Relaxed surfaces of CuAlSeS (Pmc21)

Miller indices refer to the conventional cell with roughly a = 3.8 Å, b = 6.6 Å, c = 6.3 Å. A slab's termination, or an adsorbate's site, needn't be the most stable one. Unless it was free, the lattice is the bulk crystal's, which may come from another functional.

A (010) slab (4 Al, 4 Cu, 4 S and 4 Se atoms), relaxed in r2SCAN+rVV10:
16
Lattice="3.8035 0 0 0 6.2785 0 0 0 25.2418" pbc="T T F"
Se 0 3.881 6.964
Cu 0 6.085 7.762
Al 1.902 3.193 8.236
S 1.902 0.875 8.256
S 1.902 3.99 10.361
Al 1.902 6.268 10.351
Cu 0 3.19 11.332
Se 0 0.797 11.566
Se 0 3.937 13.676
Cu 0 0.051 13.91
S 1.902 0.851 14.881
Al 1.902 3.129 14.89
Al 1.902 0.054 17.006
S 1.902 4.015 16.986
Cu 0 2.945 17.48
Se 0 0.742 18.277

A (010) slab (6 Al, 6 Cu, 6 S and 6 Se atoms), relaxed in r2SCAN+rVV10 with the first 8 atoms held:
24
Lattice="3.8035 0 0 0 6.2785 0 0 0 31.8552" pbc="T T F"
Se 0 3.908 13.683
Cu 0 0.021 13.902
S 1.902 0.83 14.87
Al 1.902 3.107 14.899
S 1.902 3.969 16.986
Al 1.902 6.247 16.956
Cu 0 3.16 17.953
Se 0 0.769 18.172
Se 0 3.869 6.965
Cu 0 6.073 7.762
Al 1.902 3.181 8.236
S 1.902 0.863 8.255
Al 1.902 6.253 10.349
S 1.902 3.975 10.362
Cu 0 3.176 11.334
Se 0 0.781 11.563
Se 0 3.921 20.292
Cu 0 0.037 20.521
S 1.902 0.836 21.493
Al 1.902 3.114 21.506
Al 1.902 0.042 23.619
S 1.902 4.002 23.6
Cu 0 2.934 24.093
Se 0 0.73 24.89
